Relaxed crystal structures

Na5TlO4 (Pbca), relaxed in r2SCAN:
{"group": "Pbca", "cell": {"a": 10.703, "b": 10.754, "c": 10.722}, "sites": [["Na", "8c", 0.1022, 0.1506, 0.1237], ["Na", "8c", 0.1045, 0.6604, 0.8822], ["Na", "8c", 0.1268, 0.6191, 0.1505], ["Na", "8c", 0.145, 0.1086, 0.3898], ["Na", "8c", 0.1621, 0.6167, 0.6085], ["Tl", "8c", 0.1171, 0.1137, 0.8497], ["O", "8c", 0.0004, 0.2441, 0.96], ["O", "8c", 0.0193, 0.5062, 0.7499], ["O", "8c", 0.2393, 0.2453, 0.753], ["O", "8c", 0.2442, 0.0416, 0.9918]]}

Li5AlO4 (Pbca), relaxed in r2SCAN:
{"group": "Pbca", "cell": {"a": 8.909, "b": 9.066, "c": 9.032}, "sites": [["Li", "8c", 0.0993, 0.1445, 0.1269], ["Li", "8c", 0.1027, 0.6589, 0.8816], ["Li", "8c", 0.1315, 0.6209, 0.1466], ["Li", "8c", 0.1384, 0.1017, 0.3856], ["Li", "8c", 0.1669, 0.6196, 0.6059], ["Al", "8c", 0.1162, 0.1231, 0.8559], ["O", "8c", 0.0005, 0.2426, 0.9631], ["O", "8c", 0.0061, 0.5104, 0.7473], ["O", "8c", 0.2321, 0.243, 0.7519], ["O", "8c", 0.2387, 0.038, 0.9855]]}

Na5InO4 (Pmmn), relaxed in r2SCAN:
{"group": "Pmmn", "origin": 2, "cell": {"a": 7.571, "b": 7.367, "c": 5.454}, "sites": [["In", "2a", 0.25, 0.25, 0.2795], ["Na", "2b", 0.25, 0.75, 0.3038], ["Na", "8g", 0.5552, 0.5102, 0.2442], ["O", "4e", 0.25, 0.0119, 0.0785], ["O", "4f", 0.0166, 0.25, 0.4828]]}

Li5AuO4 (C2/m), relaxed in r2SCAN:
{"group": "C2/m", "cell": {"a": 9.936, "b": 3.66, "c": 5.878, "beta": 107.99}, "sites": [["Au", "2a", 0, 0, 0], ["Li", "2c", 0, 0, 0.5], ["Li", "4i", 0.2215, 0.5, 0.3564], ["Li", "4i", 0.2082, 0.5, 0.8577], ["O", "4i", 0.1513, 0, 0.3199], ["O", "4i", 0.1437, 0, 0.8231]]}

Li5AuO4 (C2/m), relaxed in PBE0:
{"group": "C2/m", "cell": {"a": 9.954, "b": 3.657, "c": 5.86, "beta": 108.11}, "sites": [["Au", "2a", 0, 0, 0], ["Li", "2c", 0, 0, 0.5], ["Li", "4i", 0.2236, 0.5, 0.3571], ["Li", "4i", 0.2086, 0.5, 0.8579], ["O", "4i", 0.1512, 0, 0.3175], ["O", "4i", 0.1422, 0, 0.8239]]}

Li5AuO4 (I-4), relaxed in r2SCAN:
{"group": "I-4", "cell": {"a": 7.299, "c": 3.62}, "sites": [["Au", "2a", 0, 0, 0], ["Li", "2c", 0, 0.5, 0.25], ["Li", "8g", 0.3273, 0.1915, 0.0512], ["O", "8g", 0.0727, 0.268, 0.0296]]}

Sr5O4Te (Cmmm), relaxed in r2SCAN:
{"group": "Cmmm", "cell": {"a": 5.132, "b": 20.127, "c": 4.342}, "sites": [["Sr", "2a", 0, 0, 0], ["Te", "2c", 0.5, 0, 0.5], ["Sr", "4i", 0, 0.3651, 0], ["Sr", "4j", 0, 0.1842, 0.5], ["O", "4i", 0, 0.1243, 0], ["O", "4j", 0, 0.3059, 0.5]]}

Ba5O4Te (Cmmm), relaxed in r2SCAN:
{"group": "Cmmm", "cell": {"a": 5.526, "b": 21.282, "c": 4.613}, "sites": [["Ba", "2a", 0, 0, 0], ["Te", "2c", 0.5, 0, 0.5], ["Ba", "4i", 0, 0.365, 0], ["Ba", "4j", 0, 0.1831, 0.5], ["O", "4i", 0, 0.1235, 0], ["O", "4j", 0, 0.3051, 0.5]]}

Sr5O4Te (I-4), relaxed in r2SCAN:
{"group": "I-4", "cell": {"a": 10.39, "c": 4.048}, "sites": [["Te", "2b", 0, 0, 0.5], ["Sr", "2c", 0, 0.5, 0.25], ["Sr", "8g", 0.2349, 0.1106, 0.0441], ["O", "8g", 0.3293, 0.8703, -0.0209]]}

Li5TlO4 (Pmmn), relaxed in r2SCAN:
{"group": "Pmmn", "origin": 2, "cell": {"a": 7.136, "b": 6.467, "c": 4.763}, "sites": [["Tl", "2a", 0.25, 0.25, 0.2673], ["Li", "2b", 0.25, 0.75, 0.252], ["Li", "8g", 0.5627, 0.5037, 0.2606], ["O", "4e", 0.25, 0.9825, 0.0132], ["O", "4f", 0.9927, 0.25, 0.5129]]}

Li5TlO4 (P42/nmc), relaxed in r2SCAN:
{"group": "P4_2/nmc", "origin": 2, "cell": {"a": 13.195, "c": 4.708}, "sites": [["Li", "2a", 0.75, 0.25, 0.75], ["Li", "2b", 0.75, 0.25, 0.25], ["Li", "4d", 0.25, 0.25, 0.1545], ["Li", "8f", 0.0113, 0.9887, 0.25], ["Li", "8f", 0.6204, 0.3796, 0.25], ["Li", "16h", 0.11, 0.1414, 0.1848], ["Tl", "8g", 0.25, 0.5231, 0.2114], ["O", "8g", 0.25, 0.1338, 0.4116], ["O", "8g", 0.25, 0.6359, 0.5238], ["O", "16h", 0.0101, 0.1143, 0.4699]]}

Li5CuO4 (C2/m), relaxed in r2SCAN:
{"group": "C2/m", "cell": {"a": 9.599, "b": 3.651, "c": 5.621, "beta": 107.97}, "sites": [["Cu", "2a", 0, 0, 0], ["Li", "2c", 0, 0, 0.5], ["Li", "4i", 0.2197, 0.5, 0.3514], ["Li", "4i", 0.2048, 0.5, 0.86], ["O", "4i", 0.1467, 0, 0.3062], ["O", "4i", 0.1366, 0, 0.8315]]}

Li5AgO4 (C2/m), relaxed in r2SCAN:
{"group": "C2/m", "cell": {"a": 9.968, "b": 3.641, "c": 5.856, "beta": 107.89}, "sites": [["Ag", "2a", 0, 0, 0], ["Li", "2c", 0, 0, 0.5], ["Li", "4i", 0.2219, 0.5, 0.3571], ["Li", "4i", 0.2102, 0.5, 0.8579], ["O", "4i", 0.151, 0, 0.3189], ["O", "4i", 0.1433, 0, 0.8238]]}

Li5AgO4 (Fddd), relaxed in r2SCAN:
{"group": "Fddd", "origin": 1, "cell": {"a": 5.845, "b": 7.289, "c": 18.947}, "sites": [["Ag", "8a", 0, 0, 0], ["Li", "8b", 0, 0, 0.5], ["Li", "16g", 0, 0, 0.1443], ["Li", "16g", 0, 0, 0.3598], ["O", "32h", 0.2466, -0.0024, 0.0735]]}
